Relaxed surfaces of Mn3Co20B6 (Fm-3m)

Miller indices refer to the conventional cell with roughly a = 10.3 Å. A slab's termination, or an adsorbate's site, needn't be the most stable one. Unless it was free, the lattice is the bulk crystal's, which may come from another functional.

A (111) slab (12 B, 40 Co and 6 Mn atoms, net moment 79.8 μB), relaxed in r2SCAN with the first 19 atoms held:
58
Lattice="7.3787 0 0 -3.6894 6.3902 0 0 0 25.7264" pbc="T T F"
Co 1.967 1.136 11.759
Co 5.412 1.136 11.759
Co 3.689 4.119 11.759
Co 0 2.786 11.983
Co -1.277 4.997 11.983
Co 1.277 4.997 11.983
B 3.689 0.173 12.44
B 1.994 3.109 12.44
B 5.384 3.109 12.44
Mn 0 0 12.562
Co 3.689 2.13 13.165
Co 2.413 0.081 14.068
Co 4.966 0.081 14.068
Co 1.277 2.049 14.068
Co 6.102 2.049 14.068
Mn 0 4.26 14.068
Co 2.554 4.26 14.068
Co 4.825 4.26 14.068
Co 0 0 14.971
Co 0 4.26 7.244
Mn 0 0 7.549
Co -1.178 2.232 8.145
Co 1.178 2.232 8.145
Co -2.345 4.254 8.145
Co 2.345 4.254 8.145
Co -1.167 6.294 8.145
Co 1.167 6.294 8.145
Co 3.689 2.13 8.703
Mn 0 4.26 9.629
B 2.062 1.19 9.701
B 5.317 1.19 9.701
B 3.689 4.009 9.701
Co 0 1.411 10.112
Co -2.468 5.685 10.112
Co 2.468 5.685 10.112
Co 3.689 0.186 10.353
Co 2.006 3.102 10.353
Co 5.373 3.102 10.353
Mn 3.689 2.13 15.541
B 0 1.959 15.72
B -1.993 5.411 15.72
B 1.993 5.411 15.72
Co -1.285 3.518 16.186
Co 1.285 3.518 16.186
Co 0 5.744 16.186
Co 1.752 1.011 16.317
Co 5.627 1.011 16.317
Co 3.689 4.367 16.317
Co 0 1.785 17.796
Co -2.144 5.498 17.796
Co 2.144 5.498 17.796
Co 3.689 0.68 18.023
Co 2.433 2.855 18.023
Co 4.946 2.855 18.023
B 1.751 1.011 18.331
B 5.628 1.011 18.331
B 3.689 4.368 18.331
Mn 0 4.26 18.399

A (111) slab (12 B, 40 Co and 6 Mn atoms, net moment 79.5 μB), relaxed in r2SCAN with the first 23 atoms held:
58
Lattice="7.3787 0 0 -3.6894 6.3902 0 0 0 25.4263" pbc="T T F"
Co -1.722 3.266 10.855
Co 1.722 3.266 10.855
Co 0 6.249 10.855
Co 1.277 0.737 11.08
Co 6.102 0.737 11.08
Co 3.689 4.916 11.08
B 0 2.303 11.536
B -1.695 5.239 11.536
B 1.695 5.239 11.536
Mn 3.689 2.13 11.659
Co 0 4.26 12.262
Mn 0 0 13.165
Co 2.554 0 13.165
Co 4.825 0 13.165
Co -1.277 2.211 13.165
Co 1.277 2.211 13.165
Co -2.413 4.179 13.165
Co 2.413 4.179 13.165
Co 3.689 2.13 14.068
Mn 0 4.26 14.671
B 1.994 1.151 14.793
B 5.384 1.151 14.793
B 3.689 4.087 14.793
Mn 3.689 2.13 6.727
Co -1.181 2.05 7.266
Co 1.181 2.05 7.266
Co -2.505 4.342 7.266
Co 2.505 4.342 7.266
Co -1.323 6.388 7.266
Co 1.323 6.388 7.266
Co 0 4.26 7.804
Mn 0 0 8.56
B -1.625 3.322 8.804
B 1.625 3.322 8.804
B 0 6.137 8.804
Co 2.474 1.428 9.236
Co 4.905 1.428 9.236
Co 3.689 3.534 9.236
Co 0 2.278 9.436
Co -1.717 5.251 9.436
Co 1.717 5.251 9.436
Co 0 1.492 15.264
Co -2.397 5.644 15.264
Co 2.397 5.644 15.264
Co 3.689 0.108 15.449
Co 1.938 3.141 15.449
Co 5.44 3.141 15.449
Co 2.032 1.173 16.857
Co 5.347 1.173 16.857
Co 3.689 4.044 16.857
Co 0 2.818 17.124
Co -1.249 4.981 17.124
Co 1.249 4.981 17.124
Mn 0 0 17.509
B 3.689 0.175 17.507
B 1.996 3.108 17.507
B 5.383 3.108 17.507
Co 3.689 2.13 18.209

A (110) slab (18 B, 60 Co and 9 Mn atoms, net moment 120.7 μB), relaxed in r2SCAN with the first 29 atoms held:
87
Lattice="7.3787 0 0 0 10.4351 0 0 0 24.2123" pbc="T T F"
Co 3.689 5.218 10.829
Co 1.277 1.806 10.97
Co 6.102 1.806 10.97
Co 1.277 8.629 10.97
Co 6.102 8.629 10.97
Co 0 4 11.416
B 1.695 5.218 11.389
B 5.684 5.218 11.389
Co 0 6.435 11.416
B 1.994 0 11.688
B 5.384 0 11.688
Co 3.689 1.218 11.661
Co 3.689 9.217 11.661
Co 2.413 3.412 12.106
Co 4.966 3.412 12.106
Co 2.413 7.023 12.106
Co 4.966 7.023 12.106
Co 0 0 12.247
Co 1.967 1.218 13.383
Co 5.412 1.218 13.383
B 3.689 2.397 13.383
Mn 0 2.609 13.383
Co 1.136 5.218 13.383
Mn 3.689 5.218 13.383
Co 6.243 5.218 13.383
Mn 0 7.826 13.383
B 3.689 8.038 13.383
Co 1.967 9.217 13.383
Co 5.412 9.217 13.383
Co 0 0 7.208
Co 2.528 3.445 7.431
Co 4.851 3.445 7.431
Co 2.528 6.99 7.431
Co 4.851 6.99 7.431
Co 3.689 1.213 7.713
Co 3.689 9.222 7.713
B 1.963 0 7.796
B 5.416 0 7.796
Co 0 3.918 7.862
B 1.584 5.218 7.937
B 5.795 5.218 7.937
Co 0 6.517 7.862
Co 1.303 1.797 8.39
Co 6.076 1.797 8.39
Co 1.303 8.638 8.39
Co 6.076 8.638 8.39
Co 3.689 5.218 8.485
Mn 0 0 9.664
Co 2.558 0 9.722
Co 4.821 0 9.722
Mn 3.689 2.584 9.744
B 0 2.774 9.67
Co 1.695 4.016 9.673
Co 5.684 4.016 9.673
Co 1.695 6.42 9.673
Co 5.684 6.42 9.673
B 0 7.662 9.67
Mn 3.689 7.851 9.744
Co 0 0 14.578
Co 2.396 3.395 14.678
Co 4.982 3.395 14.678
Co 2.396 7.04 14.678
Co 4.982 7.04 14.678
B 2.034 0 14.992
B 5.345 0 14.992
Co 3.689 1.231 15.073
Co 3.689 9.204 15.073
Co 0 4.002 15.319
B 1.74 5.218 15.33
B 5.639 5.218 15.33
Co 0 6.433 15.319
Co 1.292 1.769 15.909
Co 6.087 1.769 15.909
Co 1.292 8.666 15.909
Co 6.087 8.666 15.909
Co 3.689 5.218 16.146
Co 2.521 0 16.933
Co 4.858 0 16.933
Mn 3.689 2.66 16.941
Mn 3.689 7.775 16.941
B 0 2.766 17.015
B 0 7.669 17.015
Co 1.574 4.047 17.061
Co 5.805 4.047 17.061
Co 1.574 6.388 17.061
Co 5.805 6.388 17.061
Mn 0 0 17.306

A (100) slab (12 B, 40 Co and 6 Mn atoms, net moment 80.5 μB), relaxed in r2SCAN with the first 29 atoms held:
58
Lattice="7.3787 0 0 0 7.3787 0 0 0 24.1236" pbc="T T F"
Mn 0 0 9.96
Co 2.554 0 9.96
Co 4.825 0 9.96
B 1.994 1.994 9.96
B 5.384 1.994 9.96
Co 0 2.554 9.96
Co 0 4.825 9.96
B 1.994 5.384 9.96
B 5.384 5.384 9.96
Co 3.689 1.967 11.178
Co 1.967 3.689 11.178
Co 5.412 3.689 11.178
Co 3.689 5.412 11.178
Co 1.277 1.277 11.766
Co 6.102 1.277 11.766
Co 1.277 6.102 11.766
Co 6.102 6.102 11.766
B 3.689 3.689 12.358
Mn 3.689 0 12.569
Mn 0 3.689 12.569
B 0 0 12.781
Co 2.413 2.413 13.372
Co 4.966 2.413 13.372
Co 2.413 4.966 13.372
Co 4.966 4.966 13.372
Co 1.722 0 13.96
Co 5.657 0 13.96
Co 0 1.722 13.96
Co 0 5.657 13.96
Mn 3.689 0 7.471
Mn 0 3.689 7.471
B 0 0 7.635
B 3.689 3.689 7.918
Co 1.326 1.326 8.152
Co 6.053 1.326 8.152
Co 1.326 6.053 8.152
Co 6.053 6.053 8.152
Co 3.689 1.969 8.771
Co 1.969 3.689 8.771
Co 5.409 3.689 8.771
Co 3.689 5.409 8.771
Mn 3.689 3.689 15.15
Co 3.689 1.137 15.193
B 1.667 1.667 15.153
B 5.711 1.667 15.153
Co 1.137 3.689 15.193
Co 6.242 3.689 15.193
B 1.667 5.711 15.153
B 5.711 5.711 15.153
Co 3.689 6.242 15.193
Co 1.799 0 16.428
Co 5.58 0 16.428
Co 0 1.799 16.428
Co 0 5.58 16.428
Co 2.485 2.485 16.907
Co 4.893 2.485 16.907
Co 2.485 4.893 16.907
Co 4.893 4.893 16.907
